Relaxed structures: P-1 Mg2V2O7(001) on F-43m CdSe(110)

4 cells of Mg2V2O7(001) on 4 of CdSe(110), with [010] along [1-1-1]; the film is strained by +3.2% and −2.1% in the plane and −0.5% along its normal. The learned potential PET-MAD placed the film on the substrate, for up to three pairs of terminations. DFT then relaxed up to 6 Å on each side of the interface, with the rest of the substrate held and the rest of the film rigid, and the same atoms of each slab alone.

The interface (44 Cd, 32 Mg, 112 O, 44 Se and 32 V atoms), relaxed in r2SCAN+rVV10:
264
Lattice="8.6421 6.1109 0 -8.6421 6.1109 0 0 0 57.6" pbc="T T F"
Se -2.155 1.693 7.237
Se 2.166 1.693 7.237
Se -2.155 7.804 7.237
Se 2.166 7.804 7.237
Cd 0.005 0.479 7.969
Cd -4.316 6.59 7.969
Cd 0.005 6.59 7.969
Cd 4.326 6.59 7.969
Cd -2.156 3.071 9.461
Cd 2.165 3.071 9.461
Cd -2.156 9.182 9.461
Cd 2.165 9.182 9.461
Se -4.318 4.598 9.631
Se 0.004 4.598 9.631
Se 4.325 4.598 9.631
Se 0.003 10.708 9.631
Se -2.156 1.574 11.699
Se 2.165 1.574 11.699
Se -2.156 7.685 11.699
Se 2.165 7.685 11.699
Cd 0.005 0.041 11.788
Cd -4.316 6.152 11.788
Cd 0.005 6.152 11.788
Cd 4.326 6.152 11.788
Cd -2.16 3.055 13.893
Cd 2.16 3.055 13.893
Se -4.321 4.583 13.893
Se 0 4.583 13.893
Se 4.321 4.583 13.893
Cd -2.16 9.166 13.893
Cd 2.16 9.166 13.893
Se 0 10.694 13.893
Cd 0 0 16.054
Se -2.161 1.528 16.054
Se 2.161 1.528 16.054
Cd -4.321 6.111 16.054
Cd 0 6.111 16.054
Cd 4.321 6.111 16.054
Se -2.16 7.639 16.054
Se 2.16 7.639 16.054
Cd -2.16 3.055 18.214
Cd 2.16 3.055 18.214
Se -4.321 4.583 18.214
Se 0 4.583 18.214
Se 4.321 4.583 18.214
Cd -2.16 9.166 18.214
Cd 2.16 9.166 18.214
Se 0 10.694 18.214
Cd 0 0 20.375
Se -2.16 1.528 20.375
Se 2.16 1.528 20.375
Cd -4.321 6.111 20.375
Cd 0 6.111 20.375
Cd 4.321 6.111 20.375
Se -2.16 7.639 20.375
Se 2.16 7.639 20.375
Cd -2.16 3.055 22.535
Cd 2.16 3.055 22.535
Se -4.321 4.583 22.535
Se 0 4.583 22.535
Se 4.321 4.583 22.535
Cd -2.16 9.166 22.535
Cd 2.16 9.166 22.535
Se 0 10.694 22.535
Cd -0.008 0.034 24.649
Cd -0.042 6.209 24.637
Se 2.205 7.592 24.642
Cd -4.289 6.096 24.707
Se -6.452 7.633 24.69
Se 6.455 7.624 24.653
Cd 4.358 6.014 24.758
Se -2.194 7.724 24.796
Se 0.058 4.503 26.64
Cd 2.075 9.183 26.733
Cd -2.16 3.087 26.768
Cd 2.333 3.152 26.785
Se -0.084 10.675 26.796
Se -4.384 4.553 26.875
Se 4.455 4.699 27.058
Cd -2.191 9.04 27.166
Cd 0.156 0.509 28.316
Cd 4.374 6.797 28.784
Se 1.889 7.62 28.834
Cd -0.056 5.83 28.858
Cd -4.536 6.291 28.857
Se -1.958 1.855 29.048
Se 2.192 1.895 29.059
Se -2.155 7.336 29.207
O -0.561 4.791 30.921
O -7.222 5.794 31.03
O -4.445 5.481 31.083
O 3.847 7.202 31.062
O -2.788 9.578 31.202
O 2.113 4.237 31.409
Mg 1.898 8.184 31.419
O -0.079 8.746 31.365
Mg -2.438 5.449 31.565
Mg -0.219 0.655 31.71
O 6.46 6.71 31.71
Mg 4.011 3.795 31.814
V -5.924 5.277 31.948
V -1.627 8.612 31.948
V 0.568 4.03 31.975
V 4.914 6.777 32.286
O 0.262 2.411 32.426
O 2.537 9.782 32.421
O -2.016 7.037 32.635
O -2.55 4.027 32.926
O -4.812 8.32 32.886
O 4.469 5.277 33.012
O 1.766 6.995 32.983
O -0.18 11.681 33.229
O 0.444 4.7 33.643
O -5.969 6.027 33.599
O 4.746 7.829 33.709
O -1.573 9.326 33.652
V -3.066 3.204 34.252
V 1.23 6.199 34.308
V -5.289 7.588 34.267
V -0.869 10.78 34.398
Mg -1.923 7.472 34.734
Mg 0.25 2.882 34.83
Mg 2.404 10.473 34.896
Mg 4.546 5.851 34.985
O 2.248 2.541 35.052
O -4.212 4.146 35.11
O 0.081 7.184 35.104
O -1.715 2.719 35.172
O 6.576 5.637 35.174
O -3.893 7.274 35.182
O 2.559 5.784 35.291
O 0.46 10.343 35.387
O 0.155 1.153 36.145
O -2.002 5.712 36.132
O 2.327 8.743 36.109
O 4.45 4.159 36.154
O 0.488 4.338 36.294
O -5.976 5.909 36.271
O 4.823 7.395 36.336
O -1.692 8.923 36.288
Mg 2.51 4.087 36.552
Mg -3.972 5.615 36.552
Mg 6.831 7.143 36.552
Mg 0.349 8.67 36.552
V -0.682 5.291 37.113
V -7.164 6.819 37.113
V 3.639 8.346 37.113
V -2.843 9.874 37.113
O 2.163 2.227 37.835
O -4.319 3.755 37.835
O 6.484 5.282 37.835
O 0.002 6.81 37.835
O -1.181 4.415 38.407
O -7.663 5.942 38.407
O 3.14 7.47 38.407
O -3.341 8.998 38.407
O -1.696 1.544 38.538
O 2.625 4.599 38.538
O -3.857 6.127 38.538
O 0.464 9.182 38.538
V 2.283 3.123 39.386
V -4.199 4.651 39.386
V 6.604 6.179 39.386
V 0.122 7.707 39.386
Mg -1.215 3.034 39.815
Mg 3.106 6.09 39.815
Mg -3.376 7.617 39.815
Mg 0.945 10.673 39.815
O 0.763 3.114 40.06
O -5.719 4.642 40.06
O 5.084 6.169 40.06
O -1.398 7.697 40.06
O -3.139 3.546 40.325
O 1.182 6.602 40.325
O -5.299 8.13 40.325
O -0.978 11.185 40.325
O -1.508 1.339 41.067
O 2.813 4.395 41.067
O -3.668 5.923 41.067
O 0.653 8.978 41.067
O -1.089 4.822 41.328
O -7.571 6.35 41.328
O 3.232 7.878 41.328
O -3.25 9.406 41.328
Mg 0.891 4.906 41.573
Mg -5.59 6.434 41.573
Mg 5.212 7.962 41.573
Mg -1.269 9.489 41.573
V 3.874 3.289 42.005
V -2.608 4.817 42.005
V 8.195 6.344 42.005
V 1.713 7.872 42.005
O -2.955 3.343 42.852
O 1.366 6.398 42.852
O -5.116 7.926 42.852
O -0.795 10.982 42.852
O 0.855 3.531 42.985
O -5.627 5.058 42.985
O 5.176 6.586 42.985
O -1.306 8.114 42.985
O -0.318 1.13 43.553
O 4.003 4.185 43.553
O -2.479 5.713 43.553
O 1.842 8.769 43.553
V 0.353 2.653 44.277
V 4.674 5.709 44.277
V -1.808 7.236 44.277
V 2.513 10.292 44.277
Mg -2.839 3.854 44.841
Mg 1.483 6.909 44.841
Mg -4.999 8.437 44.841
Mg -0.678 11.492 44.841
O -0.849 3.564 45.097
O 3.472 6.619 45.097
O -3.009 8.147 45.097
O 1.312 11.202 45.097
O 1.668 2.246 45.266
O -4.813 3.774 45.266
O 5.989 5.302 45.266
O -0.492 6.83 45.266
O -2.944 2.173 46.111
O 1.377 5.228 46.111
O -5.105 6.756 46.111
O -0.784 9.812 46.111
O -0.42 0.774 46.258
O 3.901 3.83 46.258
O -2.58 5.358 46.258
O 1.741 8.413 46.258
Mg -0.578 5.092 46.573
Mg -7.059 6.62 46.573
Mg 3.743 8.147 46.573
Mg -2.738 9.675 46.573
V -1.573 1.773 47.042
V 2.748 4.829 47.042
V -3.734 6.356 47.042
V 0.587 9.412 47.042
O -0.822 3.256 47.728
O 3.499 6.311 47.728
O -2.983 7.839 47.728
O 1.338 10.894 47.728
O 2.198 4.012 48.34
O -4.284 5.54 48.34
O 6.519 7.068 48.34
O 0.037 8.595 48.34
O -0.566 5.601 48.765
O -7.048 7.129 48.765
O 3.755 8.656 48.765
O -2.727 10.184 48.765
V -0.903 4.019 49.366
V -7.384 5.547 49.366
V 3.418 7.074 49.366
V -3.063 8.602 49.366
Mg 2.098 2.659 49.699
Mg -4.384 4.186 49.699
Mg 6.419 5.714 49.699
Mg -0.063 7.242 49.699
O -2.428 3.933 50.056
O 1.893 6.989 50.056
O -4.589 8.517 50.056
O -0.268 11.572 50.056
O 0.31 3.378 50.324
O -6.171 4.906 50.324
O 4.631 6.433 50.324
O -1.85 7.961 50.324

The strained slab of P-1 Mg2V2O7(001) alone (32 Mg, 112 O and 32 V atoms), relaxed in r2SCAN+rVV10:
176
Lattice="8.6421 6.1109 0 -8.6421 6.1109 0 0 0 33.6" pbc="T T F"
O -0.627 4.571 7.169
O -7.109 6.097 7.168
O 3.694 7.624 7.169
O -2.788 9.152 7.169
O 2.108 4.011 7.437
O -4.374 5.538 7.438
O 6.429 7.065 7.437
O -0.053 8.593 7.438
Mg -0.257 0.706 7.787
Mg 4.064 3.761 7.788
Mg -2.417 5.289 7.788
Mg 1.904 8.344 7.788
V 0.582 3.926 8.13
V -5.9 5.453 8.13
V 4.903 6.98 8.13
V -1.579 8.508 8.131
O 0.245 2.342 8.729
O 4.566 5.397 8.731
O -1.915 6.925 8.731
O 2.406 9.98 8.73
O -2.517 3.928 9.141
O 1.803 6.983 9.142
O -4.679 8.51 9.141
O -0.356 11.568 9.142
O 0.509 4.691 9.766
O -5.973 6.218 9.766
O 4.83 7.747 9.766
O -1.651 9.275 9.766
V -3.065 3.122 10.449
V 1.256 6.177 10.449
V -5.226 7.705 10.449
V -0.904 10.761 10.449
Mg 0.262 2.857 10.929
Mg 4.583 5.912 10.929
Mg -1.899 7.44 10.929
Mg 2.422 10.495 10.929
O 2.268 2.597 11.235
O -4.213 4.125 11.235
O 6.589 5.653 11.235
O 0.108 7.18 11.235
O -1.696 2.718 11.38
O 2.625 5.773 11.38
O -3.856 7.301 11.38
O 0.465 10.356 11.38
O 0.178 1.133 12.231
O 4.499 4.189 12.231
O -1.983 5.716 12.231
O 2.338 8.772 12.231
O 0.513 4.372 12.394
O -5.968 5.9 12.394
O 4.835 7.428 12.394
O -1.647 8.955 12.394
Mg 2.532 4.104 12.656
Mg -3.95 5.631 12.656
Mg 6.853 7.159 12.656
Mg 0.371 8.687 12.656
V -0.66 5.307 13.217
V -7.142 6.835 13.217
V 3.661 8.363 13.217
V -2.821 9.89 13.217
O 2.185 2.244 13.939
O -4.297 3.771 13.939
O 6.506 5.299 13.939
O 0.024 6.827 13.939
O -1.159 4.431 14.511
O -7.641 5.959 14.511
O 3.162 7.486 14.511
O -3.319 9.014 14.511
O -1.674 1.56 14.642
O 2.647 4.615 14.642
O -3.835 6.143 14.642
O 0.487 9.199 14.642
V 2.305 3.14 15.49
V -4.177 4.668 15.49
V 6.626 6.195 15.49
V 0.144 7.723 15.49
Mg -1.193 3.05 15.919
Mg 3.128 6.106 15.919
Mg -3.354 7.634 15.919
Mg 0.967 10.689 15.919
O 0.785 3.13 16.165
O -5.697 4.658 16.165
O 5.106 6.186 16.165
O -1.376 7.714 16.165
O -3.117 3.563 16.429
O 1.204 6.618 16.429
O -5.277 8.146 16.429
O -0.956 11.202 16.429
O -1.486 1.356 17.171
O 2.835 4.411 17.171
O -3.646 5.939 17.171
O 0.675 8.995 17.171
O -1.067 4.839 17.432
O -7.548 6.367 17.432
O 3.254 7.894 17.432
O -3.227 9.422 17.432
Mg 0.913 4.923 17.677
Mg -5.568 6.45 17.677
Mg 5.234 7.978 17.677
Mg -1.247 9.506 17.677
V 3.896 3.306 18.109
V -2.586 4.833 18.109
V 8.217 6.361 18.109
V 1.735 7.889 18.109
O -2.933 3.359 18.957
O 1.388 6.415 18.957
O -5.094 7.942 18.957
O -0.773 10.998 18.957
O 0.877 3.547 19.089
O -5.605 5.075 19.089
O 5.198 6.603 19.089
O -1.283 8.13 19.089
O -0.296 1.146 19.657
O 4.025 4.202 19.657
O -2.457 5.73 19.657
O 1.865 8.785 19.657
V 0.375 2.67 20.381
V 4.696 5.725 20.381
V -1.785 7.253 20.381
V 2.536 10.308 20.381
Mg -2.816 3.87 20.945
Mg 1.505 6.926 20.945
Mg -4.977 8.453 20.945
Mg -0.656 11.509 20.945
O -0.827 3.58 21.201
O 3.494 6.636 21.201
O -2.987 8.163 21.201
O 1.334 11.219 21.201
O 1.69 2.263 21.37
O -4.791 3.791 21.37
O 6.011 5.318 21.37
O -0.47 6.846 21.37
O -2.922 2.189 22.216
O 1.399 5.245 22.216
O -5.083 6.773 22.216
O -0.762 9.828 22.216
O -0.398 0.791 22.362
O 3.924 3.846 22.362
O -2.558 5.374 22.362
O 1.763 8.43 22.362
Mg -0.556 5.109 22.677
Mg -7.037 6.636 22.677
Mg 3.765 8.164 22.677
Mg -2.716 9.692 22.677
V -1.551 1.79 23.146
V 2.77 4.845 23.146
V -3.712 6.373 23.146
V 0.609 9.428 23.146
O -0.8 3.272 23.832
O 3.521 6.328 23.832
O -2.961 7.855 23.832
O 1.36 10.911 23.832
O 2.22 4.029 24.445
O -4.262 5.556 24.445
O 6.541 7.084 24.445
O 0.059 8.612 24.445
O -0.544 5.617 24.869
O -7.026 7.145 24.869
O 3.777 8.673 24.869
O -2.704 10.2 24.869
V -0.881 4.035 25.47
V -7.362 5.563 25.47
V 3.44 7.091 25.47
V -3.041 8.619 25.47
Mg 2.12 2.675 25.803
Mg -4.362 4.203 25.803
Mg 6.441 5.731 25.803
Mg -0.041 7.258 25.803
O -2.406 3.95 26.16
O 1.915 7.005 26.16
O -4.567 8.533 26.16
O -0.246 11.588 26.16
O 0.332 3.394 26.428
O -6.149 4.922 26.428
O 4.653 6.45 26.428
O -1.828 7.978 26.428
